Relaxed structures: LaGaO3/NaTaO3 on SrTiO3(001)

Each layer is strained to the substrate's lattice, and an alloy is one ordered cell. In a superlattice, the layers' middles were held while the interfaces relaxed.

A superlattice of the two layers (Ga11La11Na13O72Ta13), relaxed in r2SCAN:
120
Lattice="5.524 0 0 0 5.524 0 0 0 46.5831" pbc="T T T"
O 4.036 1.302 0.363
O 4.233 4.041 0.366
O 0.371 0.052 1.947
La 5.493 2.653 1.971
O 2.401 2.797 1.954
La 2.769 5.436 1.969
O 4.02 1.268 3.614
O 4.255 4.024 3.61
Ga 5.518 0.003 3.883
Ga 2.764 2.77 3.91
O 1.259 1.512 4.173
O 1.503 4.271 4.171
La 2.733 0.116 5.836
O 3.145 2.715 5.835
La 0.029 2.879 5.837
O 5.141 5.474 5.827
O 1.249 1.516 7.479
O 1.513 4.278 7.479
Ga 0 0 7.768
Ga 2.762 2.762 7.768
O 4.011 1.246 8.057
O 4.275 4.008 8.057
O 0.384 0.052 9.71
La 5.494 2.642 9.71
O 2.378 2.814 9.71
La 2.792 5.404 9.71
O 4.011 1.246 11.363
O 4.275 4.008 11.363
Ga 0 0 11.652
Ga 2.762 2.762 11.652
O 1.249 1.516 11.941
O 1.513 4.278 11.941
La 2.732 0.12 13.594
O 3.146 2.71 13.594
La 0.03 2.882 13.594
O 5.14 5.472 13.594
O 1.237 1.527 15.249
O 1.516 4.28 15.236
Ga 2.768 2.766 15.532
Ga 5.522 5.523 15.532
O 3.999 1.231 15.824
O 4.279 4.004 15.806
La 5.516 2.666 17.44
O 0.382 0.012 17.458
O 2.405 2.816 17.46
La 2.798 5.424 17.523
O 4.118 1.335 19.116
O 4.241 4.033 19.163
Ga 2.756 2.735 19.397
Ga 0.017 5.514 19.398
O 1.286 1.462 19.617
O 1.419 4.166 19.667
Na 2.74 0.054 21.1
La 0.025 2.818 21.113
O 3.093 2.651 21.4
O 5.155 5.516 21.398
O 1.527 4.283 22.99
O 1.129 1.589 23.073
Ta 2.768 2.726 23.312
Ta 5.505 5.502 23.295
O 4.361 3.882 23.524
O 3.916 1.15 23.622
O 0.38 0.031 25.247
O 2.384 2.864 25.25
Na 5.511 2.628 25.283
Na 2.762 5.386 25.301
O 3.967 1.205 26.905
O 4.322 3.963 26.919
Ta 2.76 2.757 27.192
Ta 5.521 5.513 27.184
O 1.201 1.558 27.438
O 1.562 4.321 27.47
Na 2.74 0.116 29.139
O 3.143 2.689 29.122
Na 0.024 2.874 29.132
O 5.143 5.463 29.121
O 1.205 1.556 30.792
O 1.557 4.318 30.792
Ta 0 0 31.063
Ta 2.762 2.762 31.063
O 3.967 1.206 31.334
O 4.319 3.968 31.334
O 0.379 0.065 33.003
Na 5.501 2.646 33.003
O 2.383 2.827 33.003
Na 2.785 5.408 33.003
O 3.967 1.206 34.672
O 4.319 3.968 34.672
Ta 0 0 34.943
Ta 2.762 2.762 34.943
O 1.205 1.556 35.214
O 1.557 4.318 35.214
Na 2.739 0.116 36.883
O 3.141 2.697 36.883
Na 0.023 2.878 36.883
O 5.145 5.459 36.883
O 1.203 1.554 38.543
O 1.552 4.313 38.544
Ta 2.756 2.76 38.799
Ta 5.523 5.522 38.855
O 3.96 1.211 39.094
O 4.306 3.967 39.096
O 2.351 2.823 40.748
O 0.372 0.064 40.764
Na 5.481 2.633 40.76
Na 2.775 5.41 40.756
O 3.96 1.211 42.415
O 4.298 3.967 42.414
Ta 2.741 2.754 42.637
Ta 5.496 5.514 42.771
O 1.213 1.543 42.98
O 1.544 4.296 42.976
Na 2.711 0.088 44.62
O 3.173 2.696 44.619
Na 0.023 2.87 44.623
O 5.133 5.457 44.642
O 1.255 1.525 46.396
O 1.532 4.288 46.398
Ta 2.732 2.765 46.462
Ga 5.512 5.519 46.52
